Relaxed structures: MgPd2Cu

In MgPd2Cu, one Cu atom in 8 was replaced by Li, Co or Zn. All runs used one cell of 32 atoms, in which the atoms and the lattice relaxed.

MgPd2Cu (C2/m), relaxed in PBEsol:
{"group": "C2/m", "cell": {"a": 5.872, "b": 5.875, "c": 7.131, "beta": 114.29}, "sites": [["Cu", "4i", 0.1241, 0.5, 0.2482], ["Mg", "4i", 0.126, 0, 0.2521], ["Pd", "4e", 0.25, 0.25, 0], ["Pd", "4h", 0, 0.25, 0.5]]}

MgPd2Cu (C2/m), relaxed in r2SCAN (doubtful: this method may have relaxed the cell to another structure than the given one):
{"group": "C2/m", "cell": {"a": 6.068, "b": 6.081, "c": 6.861, "beta": 116.22}, "sites": [["Cu", "4i", 0.1229, 0.5, 0.2457], ["Mg", "4i", 0.1276, 0, 0.2553], ["Pd", "4e", 0.25, 0.25, 0], ["Pd", "4h", 0, 0.25, 0.5]]}

MgPd2Cu (C2/m), relaxed in HSE06 (doubtful: this method may have relaxed the cell to another structure than the given one):
{"group": "C2/m", "cell": {"a": 6.1, "b": 6.099, "c": 6.912, "beta": 116.13}, "sites": [["Cu", "4i", 0.123, 0.5, 0.246], ["Mg", "4i", 0.1278, 0, 0.2556], ["Pd", "4e", 0.25, 0.25, 0], ["Pd", "4h", 0, 0.25, 0.5]]}

Li substituting for Cu in MgPd2Cu (C2/m), 1 in 8, relaxed in PBEsol (doubtful: the cells may differ in a second way, such as a distortion that only some of them made, so their differences needn't come from the stated change):
32
Lattice="2.1338 2.1338 6.1329 0.0104 -8.5487 0.0011 8.5487 -0.0104 -0.0011" pbc="T T T"
Pd 6.421 -8.547 0
Pd 4.285 -6.419 0.004
Pd 8.555 -6.421 0.001
Pd 2.14 -4.274 0.004
Pd 6.418 -4.293 0.002
Pd 0.012 -2.138 0
Pd 4.266 -2.141 0.002
Pd 2.138 -0.004 0.001
Cu 2.144 -6.415 1.507
Cu 6.421 -6.422 1.519
Cu 2.137 -2.138 1.519
Cu 6.415 -2.144 1.5
Mg 4.281 -4.278 1.563
Mg 8.552 -4.283 1.563
Mg 4.276 -0.007 1.563
Mg 8.547 -0.012 1.557
Pd 4.281 -6.417 3.064
Pd 8.558 -6.416 3.063
Pd 2.142 -4.279 3.064
Pd 6.416 -4.279 3.064
Pd 8.547 -2.154 3.064
Pd 4.28 -2.143 3.064
Pd 2.143 -0.001 3.063
Pd 6.405 -0.012 3.064
Mg 2.152 -6.407 4.57
Mg 6.412 -6.413 4.566
Cu 4.28 -4.279 4.628
Cu 8.553 -4.285 4.623
Mg 6.405 -2.154 4.572
Mg 2.146 -2.147 4.566
Cu 4.274 -0.006 4.623
Li 8.548 -0.011 4.631

Li substituting for Cu in MgPd2Cu (C2/m), 1 in 8, relaxed in r2SCAN:
32
Lattice="2.1451 2.1451 6.1583 0.0091 -8.5938 0.0016 8.5938 -0.0091 -0.0016" pbc="T T T"
Pd 4.307 -6.452 0.005
Pd 8.599 -6.453 0.001
Pd 2.151 -4.296 0.005
Pd 6.452 -4.314 0.001
Pd 4.289 -2.151 0.001
Pd 2.15 -0.004 0.001
Cu 6.455 -6.455 1.525
Cu 2.154 -6.449 1.513
Cu 6.449 -2.154 1.505
Cu 2.148 -2.148 1.525
Mg 4.303 -4.3 1.569
Mg 8.596 -4.304 1.571
Mg 4.299 -0.007 1.571
Mg 8.592 -0.011 1.562
Pd 8.602 -6.45 3.077
Pd 4.302 -6.45 3.076
Pd 2.153 -4.301 3.076
Pd 6.449 -4.301 3.077
Pd 4.302 -2.154 3.077
Pd 8.592 -2.163 3.078
Pd 2.153 -0.001 3.077
Pd 6.44 -0.011 3.078
Mg 2.163 -6.44 4.589
Mg 6.443 -6.445 4.584
Cu 4.301 -4.301 4.648
Cu 8.598 -4.307 4.642
Mg 2.158 -2.159 4.584
Mg 6.438 -2.165 4.59
Cu 4.296 -0.005 4.642
Li 8.592 -0.01 4.653
Pd 8.598 -6.447 6.158
Pd 2.156 -0.005 6.158

Li substituting for Cu in MgPd2Cu (C2/m), 1 in 8, relaxed in HSE06:
32
Lattice="2.1558 2.1558 6.1922 0.0043 -8.6356 0.0028 8.6356 -0.0043 -0.0028" pbc="T T T"
Pd 4.325 -6.481 0.006
Pd 8.636 -6.479 0.001
Pd 2.159 -4.315 0.006
Pd 2.161 -0.004 0.001
Cu 2.159 -6.481 1.525
Cu 6.483 -6.484 1.531
Cu 2.156 -2.157 1.531
Cu 6.48 -2.16 1.519
Mg 4.322 -4.318 1.579
Mg 8.634 -4.32 1.584
Mg 4.32 -0.005 1.584
Mg 8.632 -0.008 1.567
Pd 4.32 -6.48 3.092
Pd 8.638 -6.486 3.1
Pd 2.16 -4.32 3.092
Pd 6.478 -4.32 3.092
Pd 4.32 -2.162 3.092
Pd 8.633 -2.16 3.101
Pd 2.154 -0.002 3.1
Pd 6.48 -0.007 3.101
Mg 2.173 -6.466 4.61
Mg 6.467 -6.469 4.608
Mg 2.171 -2.173 4.608
Mg 6.464 -2.176 4.612
Cu 4.319 -4.321 4.672
Cu 8.636 -4.323 4.665
Cu 4.316 -0.004 4.665
Li 8.633 -0.007 4.688
Pd 8.635 -6.48 6.185
Pd 8.637 -2.169 6.187
Pd 2.16 -0.005 6.185
Pd 6.471 -0.003 6.187

Co substituting for Cu in MgPd2Cu (C2/m), 1 in 8, spin-polarized, relaxed in PBEsol:
32
Lattice="2.0727 2.0727 6.5207 0.0021 -8.2971 0.0013 8.2971 -0.0021 -0.0013" pbc="T T T"
Pd 4.152 -6.227 0.015
Pd 8.297 -6.224 0.009
Pd 2.072 -4.148 0.015
Pd 2.075 -0.002 0.009
Cu 2.069 -6.23 1.625
Cu 6.23 -6.231 1.625
Mg 4.157 -4.142 1.634
Mg 8.291 -4.143 1.646
Cu 2.068 -2.07 1.625
Cu 6.23 -2.069 1.603
Mg 4.156 -0.008 1.646
Mg 8.289 -0.011 1.637
Pd 4.15 -6.224 3.245
Pd 2.076 -4.149 3.245
Pd 8.296 -6.239 3.278
Pd 6.223 -4.147 3.25
Pd 4.152 -2.076 3.25
Pd 8.295 -2.064 3.285
Pd 2.06 -0.003 3.278
Pd 6.235 -0.004 3.285
Mg 2.095 -6.204 4.874
Mg 6.202 -6.203 4.875
Cu 4.149 -4.15 4.904
Cu 8.298 -4.151 4.895
Mg 2.096 -2.097 4.875
Mg 6.202 -2.097 4.884
Cu 4.148 -0.002 4.895
Co 8.296 -0.003 4.93
Pd 8.296 -6.22 6.496
Pd 8.3 -2.083 6.501
Pd 2.079 -0.003 6.496
Pd 6.216 0.001 6.501

Co substituting for Cu in MgPd2Cu (C2/m), 1 in 8, spin-polarized, relaxed in r2SCAN (doubtful: it relaxed to a cell whose proportions differ from the given one's by over 8%):
32
Lattice="2.1473 2.1473 6.1503 0.0079 -8.6025 0.0016 8.6025 -0.0079 -0.0016" pbc="T T T"
Pd 4.308 -6.458 0.008
Pd 8.607 -6.457 0.003
Pd 2.153 -4.302 0.008
Pd 2.153 -0.003 0.003
Cu 2.153 -6.457 1.513
Cu 6.46 -6.461 1.518
Cu 2.15 -2.15 1.518
Cu 6.456 -2.154 1.5
Mg 4.307 -4.303 1.567
Mg 8.604 -4.308 1.574
Mg 4.303 -0.006 1.574
Mg 8.6 -0.011 1.555
Pd 4.306 -6.455 3.068
Pd 8.608 -6.471 3.084
Pd 2.156 -4.304 3.068
Pd 6.453 -4.304 3.068
Pd 4.306 -2.157 3.068
Pd 8.601 -2.149 3.084
Pd 2.139 -0.003 3.084
Pd 6.462 -0.01 3.084
Mg 2.17 -6.44 4.579
Mg 6.442 -6.444 4.577
Cu 4.305 -4.306 4.641
Cu 8.605 -4.309 4.632
Mg 2.166 -2.168 4.577
Mg 6.438 -2.172 4.584
Cu 4.301 -0.006 4.632
Co 8.601 -0.009 4.662
Pd 8.604 -6.452 6.142
Pd 8.605 -2.169 6.145
Pd 2.158 -0.007 6.142
Pd 6.442 -0.005 6.145

Co substituting for Cu in MgPd2Cu (C2/m), 1 in 8, spin-polarized, relaxed in HSE06 (doubtful: this method may have relaxed the cell to another structure than the given one):
32
Lattice="2.1582 2.1582 6.19 0.003 -8.6444 0.0025 8.6444 -0.003 -0.0025" pbc="T T T"
Pd 4.324 -6.486 0.008
Pd 8.647 -6.485 0.002
Pd 2.161 -4.323 0.008
Pd 2.163 -0.001 0.002
Cu 2.159 -6.488 1.526
Cu 6.488 -6.489 1.528
Cu 2.159 -2.159 1.528
Cu 6.487 -2.161 1.515
Mg 4.325 -4.322 1.579
Mg 8.643 -4.324 1.585
Mg 4.323 -0.004 1.585
Mg 8.641 -0.006 1.568
Pd 4.323 -6.484 3.089
Pd 8.645 -6.496 3.102
Pd 2.164 -4.324 3.089
Pd 6.482 -4.322 3.089
Pd 4.325 -2.166 3.089
Pd 8.642 -2.157 3.102
Pd 2.152 -0.002 3.102
Pd 6.49 -0.006 3.102
Mg 2.175 -6.472 4.605
Mg 6.47 -6.473 4.605
Mg 2.174 -2.177 4.605
Mg 6.47 -2.178 4.611
Cu 4.323 -4.325 4.669
Cu 8.644 -4.326 4.661
Cu 4.321 -0.004 4.661
Co 8.642 -0.005 4.684
Pd 8.642 -6.48 6.183
Pd 8.645 -2.174 6.186
Pd 2.167 -0.005 6.183
Pd 6.474 -0.002 6.186

Zn substituting for Cu in MgPd2Cu (C2/m), 1 in 8, relaxed in PBEsol:
32
Lattice="2.0794 2.0794 6.5148 0.0045 -8.3124 -0.0033 8.3124 -0.0045 0.0033" pbc="T T T"
Pd 4.161 -6.238 0.012
Pd 8.315 -6.238 0.012
Pd 2.079 -4.156 0.012
Pd 2.078 -0.002 0.012
Cu 2.078 -6.239 1.618
Cu 6.243 -6.242 1.617
Mg 4.163 -4.154 1.638
Mg 8.312 -4.156 1.644
Cu 2.075 -2.074 1.617
Cu 6.24 -2.077 1.622
Mg 4.161 -0.005 1.644
Mg 8.309 -0.008 1.643
Pd 4.162 -6.238 3.239
Pd 2.079 -4.155 3.239
Pd 6.24 -4.159 3.243
Pd 4.158 -2.077 3.243
Pd 8.317 -6.239 3.274
Pd 8.315 -2.08 3.277
Pd 2.078 0 3.274
Pd 6.237 -0.002 3.277
Mg 2.113 -6.204 4.868
Mg 6.209 -6.206 4.87
Cu 4.16 -4.157 4.895
Cu 8.317 -4.159 4.898
Mg 2.111 -2.107 4.87
Mg 6.207 -2.11 4.873
Cu 4.158 0 4.898
Zn 8.315 -0.002 4.904
Pd 8.318 -6.235 6.5
Pd 8.317 -2.082 6.503
Pd 2.082 0.001 6.5
Pd 6.235 0 6.503

Zn substituting for Cu in MgPd2Cu (C2/m), 1 in 8, relaxed in r2SCAN (doubtful: the cells may differ in a second way, such as a distortion that only some of them made, so their differences needn't come from the stated change):
32
Lattice="2.1036 2.1036 6.4404 0.009 -8.4193 -0.0014 8.4193 -0.009 0.0014" pbc="T T T"
Pd 4.218 -6.32 0.01
Pd 8.425 -6.322 0.01
Pd 2.108 -4.21 0.01
Pd 2.106 -0.004 0.01
Cu 2.108 -6.32 1.594
Cu 6.326 -6.326 1.595
Mg 4.217 -4.211 1.625
Mg 8.421 -4.215 1.63
Cu 2.103 -2.103 1.595
Cu 6.32 -2.108 1.602
Mg 4.213 -0.007 1.63
Mg 8.417 -0.011 1.622
Pd 4.217 -6.321 3.205
Pd 8.427 -6.327 3.236
Pd 2.107 -4.211 3.205
Pd 6.322 -4.217 3.206
Pd 4.212 -2.106 3.206
Pd 8.422 -2.109 3.237
Pd 2.101 -0.001 3.236
Pd 6.32 -0.006 3.237
Mg 2.141 -6.288 4.81
Mg 6.294 -6.293 4.81
Cu 4.215 -4.213 4.845
Cu 8.425 -4.218 4.845
Mg 2.135 -2.134 4.81
Mg 6.289 -2.139 4.812
Cu 4.21 -0.003 4.845
Zn 8.42 -0.008 4.854
Pd 8.426 -6.322 6.428
Pd 8.423 -2.114 6.429
Pd 2.106 -0.003 6.428
Pd 6.314 -0.005 6.429

Zn substituting for Cu in MgPd2Cu (C2/m), 1 in 8, relaxed in HSE06 (doubtful: it relaxed to a cell whose proportions differ from the given one's by over 8%):
32
Lattice="2.1642 2.1642 6.1777 0.0073 -8.6577 -0.002 8.6577 -0.0073 0.002" pbc="T T T"
Pd 4.338 -6.498 0.006
Pd 8.66 -6.496 0.006
Pd 2.167 -4.327 0.006
Pd 2.169 -0.005 0.006
Cu 2.168 -6.497 1.515
Cu 6.502 -6.502 1.519
Cu 2.163 -2.163 1.519
Cu 6.498 -2.167 1.533
Mg 4.333 -4.332 1.579
Mg 8.662 -4.335 1.587
Mg 4.33 -0.003 1.587
Mg 8.658 -0.007 1.557
Pd 4.336 -6.499 3.077
Pd 8.665 -6.516 3.104
Pd 2.166 -4.329 3.077
Pd 6.5 -4.334 3.076
Pd 4.331 -2.165 3.076
Pd 8.661 -2.155 3.104
Pd 2.149 0 3.104
Pd 6.51 -0.004 3.104
Mg 2.197 -6.467 4.593
Mg 6.475 -6.472 4.594
Mg 2.193 -2.19 4.594
Mg 6.47 -2.195 4.596
Cu 4.334 -4.331 4.658
Cu 8.662 -4.335 4.655
Cu 4.33 -0.003 4.655
Zn 8.659 -0.006 4.683
Pd 8.661 -6.502 6.167
Pd 8.662 -2.168 6.169
Pd 2.163 -0.004 6.167
Pd 6.497 -0.003 6.169
